Relaxed structures: Pmmn Cu3Al(100) on Fm-3m ScAs(100)

6 cells of Cu3Al(100) on 9 of ScAs(100), with [001] along [01-3]; the film is strained by +3.0% and −5.0% in the plane and +0.5% along its normal. The learned potential PET-MAD placed the film on the substrate, for up to three pairs of terminations. DFT then relaxed up to 6 Å on each side of the interface, with the rest of the substrate held and the rest of the film rigid, and the same atoms of each slab alone.

The interface (36 Al, 45 As, 108 Cu and 45 Sc atoms), relaxed in r2SCAN+rVV10:
234
Lattice="3.868 7.7361 0 -15.4721 3.868 0 0 0 38.4" pbc="T T F"
As -5.8 1.936 7.233
As -1.932 1.936 7.233
As -13.536 5.804 7.233
As -9.668 5.804 7.233
As -5.8 5.804 7.233
As -1.932 5.804 7.233
As 1.936 5.804 7.233
As -9.668 9.672 7.233
As -5.8 9.672 7.233
Sc -0.002 0.005 7.413
Sc -11.606 3.873 7.413
Sc -7.738 3.873 7.413
Sc -3.87 3.873 7.413
Sc -0.002 3.873 7.413
Sc -11.606 7.741 7.413
Sc -7.738 7.741 7.413
Sc -3.87 7.741 7.413
Sc -0.002 7.741 7.413
Sc -5.802 1.936 10.031
Sc -1.934 1.936 10.031
Sc -13.538 5.804 10.031
Sc -9.67 5.804 10.031
Sc -5.802 5.804 10.031
Sc -1.934 5.804 10.031
Sc 1.934 5.804 10.031
Sc -9.67 9.672 10.031
Sc -5.802 9.672 10.031
As -0.001 0.001 10.052
As -11.605 3.869 10.052
As -7.737 3.869 10.052
As -3.869 3.869 10.052
As -0.001 3.869 10.052
As -11.605 7.737 10.052
As -7.737 7.737 10.052
As -3.869 7.737 10.052
As -0.001 7.737 10.052
Sc 0 0 12.77
As -5.802 1.934 12.77
As -1.934 1.934 12.77
Sc -11.604 3.868 12.77
Sc -7.736 3.868 12.77
Sc -3.868 3.868 12.77
Sc 0 3.868 12.77
As -13.538 5.802 12.77
As -9.67 5.802 12.77
As -5.802 5.802 12.77
As -1.934 5.802 12.77
As 1.934 5.802 12.77
Sc -11.604 7.736 12.77
Sc -7.736 7.736 12.77
Sc -3.868 7.736 12.77
Sc 0 7.736 12.77
As -9.67 9.67 12.77
As -5.802 9.67 12.77
Sc 1.933 5.8 15.418
As 0.004 0.011 15.499
Sc -5.792 1.933 15.477
Sc -1.924 1.928 15.479
As -11.605 3.873 15.487
As -7.736 3.865 15.515
As -3.866 3.861 15.489
As -0.004 3.852 15.502
Sc -13.547 5.805 15.478
Sc -9.68 5.799 15.477
Sc -5.807 5.797 15.488
Sc -1.933 5.809 15.468
As -11.601 7.714 15.498
As -7.734 7.719 15.484
As -3.871 7.745 15.485
As -0.002 7.758 15.495
Sc -9.669 9.66 15.467
Sc -5.799 9.668 15.485
As 1.932 5.797 18.04
Sc -11.657 3.855 18.116
Sc -3.803 3.88 18.116
Sc -7.728 7.723 18.118
Sc -3.879 7.734 18.115
Sc -7.745 3.851 18.16
Sc 0.008 3.92 18.185
As -1.906 5.837 18.19
Sc 0.023 7.721 18.175
Sc -11.618 7.759 18.178
As -9.686 9.642 18.18
Sc -11.613 11.54 18.177
As -5.797 1.946 18.436
As -1.907 1.931 18.412
As -13.556 5.795 18.414
As -9.681 5.783 18.424
As -5.763 5.784 18.378
As -5.85 9.662 18.351
Cu -2.439 5.799 20.526
Al 1.887 5.804 20.539
Cu -9.243 9.669 20.533
Cu -2.147 0.63 20.592
Cu -4.37 1.931 20.569
Cu -2.288 3.24 20.598
Cu -13.264 4.472 20.587
Cu -11.164 5.792 20.571
Cu -6.82 5.798 20.604
Cu -13.419 7.098 20.569
Cu -4.852 9.65 20.595
Al -0.04 1.914 20.697
Cu -6.639 3.223 20.69
Cu -8.911 4.503 20.66
Al -9.074 7.113 20.724
Cu -4.706 7.091 20.719
Al -2.585 8.342 20.747
Cu -6.962 8.373 20.72
Al -4.522 4.526 20.846
Cu -0.34 7.04 20.831
Al -11.007 3.182 20.857
Cu -0.166 4.473 20.864
Cu -11.338 8.371 20.852
Cu -11.495 10.948 20.851
Cu -1.524 2.021 22.75
Al -8.14 3.298 22.743
Al -12.622 5.887 22.732
Cu -5.872 2.01 22.777
Cu -3.784 3.241 22.811
Cu -12.521 3.301 22.801
Cu 0.607 3.255 22.841
Cu -14.719 4.601 22.809
Cu -10.383 4.605 22.796
Cu -6.04 4.598 22.792
Al -1.735 4.6 22.778
Cu -8.291 5.864 22.765
Cu -3.937 5.899 22.821
Cu -10.519 7.122 22.808
Cu -1.857 7.134 22.813
Al -6.208 7.151 22.794
Cu 2.472 7.191 22.799
Cu -12.856 8.473 22.77
Cu -8.471 8.509 22.783
Cu -4.115 8.486 22.79
Al 0.245 8.479 22.77
Cu -6.344 9.711 22.813
Cu 0.412 5.856 22.854
Al -10.701 9.728 22.855
Cu -2.151 0.64 24.883
Cu -4.401 1.92 24.892
Al -0.058 1.915 24.899
Al -11.005 3.21 24.874
Cu -6.652 3.212 24.865
Cu -2.303 3.187 24.889
Cu -13.264 4.503 24.897
Cu -8.898 4.514 24.87
Al -4.555 4.5 24.883
Cu -0.214 4.498 24.879
Cu -11.16 5.789 24.89
Cu -6.811 5.779 24.892
Cu -2.451 5.792 24.907
Al 1.895 5.785 24.91
Cu -13.41 7.072 24.886
Al -9.056 7.076 24.882
Cu -4.725 7.091 24.88
Cu -0.373 7.077 24.889
Cu -11.332 8.347 24.876
Cu -6.965 8.379 24.881
Al -2.63 8.371 24.881
Cu -9.236 9.665 24.916
Cu -4.886 9.665 24.9
Cu -11.487 10.957 24.881
Cu -5.878 1.995 26.985
Cu -1.525 1.99 26.984
Cu -12.484 3.279 26.984
Al -8.133 3.287 26.98
Cu -3.786 3.278 26.982
Cu 0.569 3.285 26.985
Cu -14.746 4.567 26.982
Cu -10.39 4.574 26.985
Cu -6.038 4.569 26.984
Al -1.686 4.577 26.98
Al -12.646 5.866 26.98
Cu -8.299 5.857 26.982
Cu -3.944 5.863 26.985
Cu 0.409 5.858 26.984
Cu -10.55 7.147 26.984
Cu -1.852 7.146 26.982
Al -6.199 7.156 26.98
Cu 2.503 7.153 26.985
Cu -12.812 8.435 26.982
Cu -8.456 8.442 26.985
Cu -4.104 8.437 26.984
Al 0.248 8.445 26.98
Al -10.712 9.734 26.98
Cu -6.365 9.725 26.982
Cu -2.153 0.622 29.061
Cu -4.386 1.908 29.06
Al -0.051 1.905 29.072
Al -11.01 3.194 29.072
Cu -6.665 3.2 29.061
Cu -2.304 3.204 29.057
Cu -13.263 4.493 29.057
Cu -8.898 4.487 29.06
Al -4.563 4.483 29.072
Cu -0.219 4.49 29.061
Cu -11.178 5.779 29.061
Cu -6.816 5.782 29.057
Cu -2.452 5.776 29.06
Al 1.883 5.773 29.072
Cu -13.411 7.066 29.06
Al -9.076 7.062 29.072
Cu -4.731 7.069 29.061
Cu -0.37 7.072 29.057
Cu -11.329 8.361 29.057
Cu -6.964 8.355 29.06
Al -2.629 8.351 29.072
Cu -9.244 9.647 29.061
Cu -4.882 9.65 29.057
Cu -11.477 10.934 29.06
Cu -5.879 2.011 31.137
Cu -1.527 2.015 31.147
Cu -12.486 3.304 31.147
Cu 0.568 3.3 31.137
Cu -10.391 4.59 31.137
Cu -6.04 4.594 31.147
Cu -3.945 5.879 31.137
Cu 0.407 5.883 31.147
Cu -10.552 7.173 31.147
Cu 2.502 7.168 31.137
Cu -8.457 8.458 31.137
Cu -4.106 8.462 31.147
Al -8.136 3.301 31.244
Cu -3.784 3.298 31.154
Cu -14.744 4.588 31.154
Al -1.69 4.59 31.244
Al -12.649 5.88 31.244
Cu -8.297 5.877 31.154
Al -6.202 7.169 31.244
Cu -1.85 7.166 31.154
Cu -12.81 8.456 31.154
Al 0.244 8.458 31.244
Al -10.715 9.748 31.244
Cu -6.363 9.745 31.154

The strained slab of Pmmn Cu3Al(100) alone (36 Al and 108 Cu atoms), relaxed in r2SCAN+rVV10:
144
Lattice="3.868 7.7361 0 -15.4721 3.868 0 0 0 24" pbc="T T F"
Al -0.024 1.922 6.646
Al -10.984 3.212 6.646
Al -4.537 4.501 6.646
Al 1.91 5.79 6.646
Al -9.05 7.08 6.647
Al -2.603 8.369 6.646
Cu -2.118 0.619 6.772
Cu -4.38 1.917 6.751
Cu -6.631 3.198 6.772
Cu -2.286 3.204 6.771
Cu -13.246 4.494 6.771
Cu -8.893 4.496 6.751
Cu -0.184 4.487 6.772
Cu -11.143 5.777 6.772
Cu -6.799 5.783 6.771
Cu -2.446 5.785 6.751
Cu -13.405 7.074 6.751
Cu -4.696 7.066 6.772
Cu -0.352 7.073 6.771
Cu -11.312 8.362 6.771
Cu -6.959 8.364 6.751
Cu -9.209 9.644 6.772
Cu -4.865 9.651 6.771
Cu -11.471 10.942 6.751
Cu -1.522 2.005 8.845
Cu -12.482 3.294 8.845
Al -8.144 3.307 8.84
Cu -3.811 3.303 8.843
Cu -14.771 4.592 8.843
Cu -6.035 4.583 8.845
Al -1.697 4.596 8.84
Al -12.656 5.885 8.84
Cu -8.324 5.882 8.843
Cu 0.412 5.873 8.845
Cu -10.548 7.162 8.844
Al -6.21 7.175 8.84
Cu -1.878 7.171 8.843
Cu -12.837 8.46 8.843
Cu -4.101 8.451 8.845
Al 0.237 8.464 8.84
Cu -6.39 9.75 8.843
Al -10.722 9.754 8.841
Cu -5.885 2.005 8.871
Cu 0.562 3.294 8.871
Cu -10.397 4.584 8.871
Cu -3.951 5.873 8.871
Cu 2.496 7.162 8.871
Cu -8.463 8.451 8.871
Cu -2.149 0.651 10.944
Cu -4.396 1.941 10.946
Cu -6.662 3.23 10.944
Cu -2.312 3.216 10.938
Cu -13.271 4.505 10.938
Cu -8.908 4.519 10.946
Cu -0.215 4.519 10.944
Cu -11.175 5.808 10.944
Cu -6.824 5.795 10.938
Cu -2.462 5.809 10.946
Cu -13.421 7.098 10.946
Cu -4.728 7.098 10.944
Cu -0.378 7.084 10.938
Cu -11.337 8.373 10.938
Cu -6.974 8.387 10.945
Cu -9.241 9.676 10.944
Cu -4.89 9.663 10.938
Cu -11.487 10.966 10.946
Al -0.051 1.935 10.955
Al -11.01 3.224 10.955
Al -4.563 4.514 10.955
Al 1.883 5.803 10.955
Al -9.076 7.092 10.955
Al -2.629 8.382 10.955
Cu -5.879 2.011 13.044
Cu -1.527 2.006 13.043
Cu -12.486 3.295 13.043
Al -8.135 3.303 13.04
Cu -3.788 3.293 13.041
Cu 0.567 3.3 13.044
Cu -14.747 4.583 13.041
Cu -10.392 4.589 13.044
Cu -6.039 4.584 13.043
Al -1.688 4.592 13.04
Al -12.648 5.881 13.04
Cu -8.301 5.872 13.041
Cu -3.945 5.879 13.044
Cu 0.407 5.873 13.043
Cu -10.552 7.163 13.043
Al -6.201 7.171 13.04
Cu -1.854 7.161 13.041
Cu 2.501 7.168 13.044
Cu -12.813 8.451 13.041
Cu -8.458 8.457 13.044
Cu -4.105 8.452 13.043
Al 0.246 8.46 13.04
Al -10.713 9.749 13.04
Cu -6.367 9.74 13.041
Cu -2.155 0.637 15.12
Cu -4.387 1.923 15.12
Al -0.052 1.92 15.131
Al -11.012 3.209 15.131
Cu -6.667 3.216 15.12
Cu -2.305 3.219 15.116
Cu -13.265 4.508 15.116
Cu -8.9 4.502 15.12
Al -4.565 4.499 15.131
Cu -0.221 4.505 15.12
Cu -11.18 5.795 15.12
Cu -6.818 5.798 15.116
Cu -2.453 5.792 15.12
Al 1.882 5.788 15.131
Cu -13.413 7.081 15.12
Al -9.078 7.077 15.131
Cu -4.733 7.084 15.12
Cu -0.372 7.087 15.116
Cu -11.331 8.376 15.116
Cu -6.966 8.37 15.12
Al -2.631 8.367 15.131
Cu -9.246 9.662 15.12
Cu -4.884 9.665 15.116
Cu -11.479 10.949 15.12
Cu -5.88 2.026 17.197
Cu -1.529 2.03 17.206
Cu -12.488 3.32 17.206
Cu -3.786 3.313 17.214
Cu 0.566 3.316 17.197
Cu -14.745 4.603 17.214
Cu -10.393 4.605 17.197
Cu -6.041 4.609 17.206
Cu -8.299 5.892 17.214
Cu -3.946 5.894 17.197
Cu 0.405 5.899 17.206
Cu -10.554 7.188 17.206
Cu -1.852 7.182 17.214
Cu 2.5 7.184 17.197
Cu -12.811 8.471 17.214
Cu -8.459 8.473 17.197
Cu -4.107 8.477 17.206
Cu -6.365 9.76 17.214
Al -8.138 3.316 17.303
Al -1.691 4.606 17.303
Al -12.651 5.895 17.303
Al -6.204 7.184 17.303
Al 0.243 8.474 17.303
Al -10.717 9.763 17.303
